Relaxed surfaces of CoNi3Si4 (Pm)

Miller indices refer to the conventional cell with roughly a = 5.1 Å, b = 3.3 Å, c = 5.7 Å, beta = 90.2°. A slab's termination, or an adsorbate's site, needn't be the most stable one. Unless it was free, the lattice is the bulk crystal's, which may come from another functional.

A (011) slab with H added as an adsorbate (Co3HNi9Si12), relaxed in RPBE with the first 14 atoms held:
25
Lattice="5.2447 0 0 -0.0177 6.6261 0 0 0 21.5846" pbc="T T F"
Si 4.298 3.207 5.954
Si 3.492 6.469 5.955
Ni 2.585 1.839 6.621
Co 5.185 5.152 6.636
Ni 5.144 1.225 6.831
Ni 2.626 4.528 6.867
Si 0.929 3.181 7.567
Si 1.562 6.485 7.583
Si 3.546 1.329 8.622
Si 4.274 4.676 8.603
Co 5.241 0.002 9.375
Ni 2.55 3.313 9.376
Ni 5.168 2.728 9.708
Ni 2.611 6.03 9.714
Si 1.584 1.366 10.412
Si 0.909 4.707 10.393
Si 3.574 2.817 11.547
Si 4.268 6.141 11.469
Co 0.084 1.473 12.188
Ni 2.524 4.79 12.172
Ni 2.635 0.834 12.349
Ni -0.005 4.162 12.407
Si 0.892 6.176 13.061
Si 1.665 2.811 13.238
H 2.121 2.779 14.675

A (011) slab with H added as an adsorbate (Co3HNi9Si12), relaxed in RPBE with the first 14 atoms held:
25
Lattice="5.2447 0 0 -0.0177 6.6261 0 0 0 21.5846" pbc="T T F"
Si 1.652 2.857 5.975
Si 0.854 6.215 5.95
Ni 2.624 0.88 6.624
Ni 5.195 4.214 6.619
Co 0.053 1.519 6.858
Ni 2.516 4.832 6.856
Si 3.584 2.852 7.568
Si 4.242 6.201 7.602
Si 1.592 1.362 8.603
Si 0.882 4.719 8.628
Ni 5.168 2.728 9.377
Ni 2.611 6.03 9.371
Co 5.241 0.002 9.71
Ni 2.55 3.313 9.709
Si 3.569 1.335 10.405
Si 4.243 4.677 10.417
Si 0.898 3.222 11.503
Si 1.569 6.542 11.533
Ni 2.61 4.574 12.149
Ni 5.104 1.259 12.252
Ni 2.583 1.894 12.36
Co 5.156 5.193 12.374
Si 4.268 3.265 13.085
Si 3.482 6.486 13.24
H 3.004 6.55 14.668

A (011) slab with NH added as an adsorbate (Co3HNNi9Si12), relaxed in RPBE with the first 14 atoms held:
26
Lattice="5.2447 0 0 -0.0177 6.6261 0 0 0 21.5846" pbc="T T F"
Si 4.298 3.207 5.954
Si 3.492 6.469 5.955
Ni 2.585 1.839 6.621
Co 5.185 5.152 6.636
Ni 5.144 1.225 6.831
Ni 2.626 4.528 6.867
Si 0.929 3.181 7.567
Si 1.562 6.485 7.583
Si 3.546 1.329 8.622
Si 4.274 4.676 8.603
Co 5.241 0.002 9.375
Ni 2.55 3.313 9.376
Ni 5.168 2.728 9.708
Ni 2.611 6.03 9.714
Si 0.886 4.724 10.309
Si 1.544 1.328 10.544
Si 3.541 2.648 11.534
Si 4.267 6.187 11.509
Ni 2.559 4.706 11.913
Ni 5.123 4.087 12.197
Co 0.099 1.396 12.395
Ni 2.597 0.818 12.554
Si 1.554 3.048 13.246
Si 0.996 5.901 13.166
N 0.815 4.447 14.267
H 0.17 4.344 15.058

A (011) slab with NH added as an adsorbate (Co3HNNi9Si12), relaxed in RPBE with the first 14 atoms held:
26
Lattice="5.2447 0 0 -0.0177 6.6261 0 0 0 21.5846" pbc="T T F"
Si 1.652 2.857 5.975
Si 0.854 6.215 5.95
Ni 2.624 0.88 6.624
Ni 5.195 4.214 6.619
Co 0.053 1.519 6.858
Ni 2.516 4.832 6.856
Si 3.584 2.852 7.568
Si 4.242 6.201 7.602
Si 1.592 1.362 8.603
Si 0.882 4.719 8.628
Ni 5.168 2.728 9.377
Ni 2.611 6.03 9.371
Co 5.241 0.002 9.71
Ni 2.55 3.313 9.709
Si 4.26 4.655 10.325
Si 3.587 1.349 10.503
Si 1.596 0.098 11.505
Si 0.898 3.255 11.552
Ni 2.593 4.7 11.936
Co 5.213 5.332 12.185
Ni 5.097 1.387 12.419
Ni 2.598 1.93 12.528
Si 4.161 3.504 13.153
Si 3.562 6.35 13.289
N 4.482 4.966 14.196
H 5.184 5.068 14.936
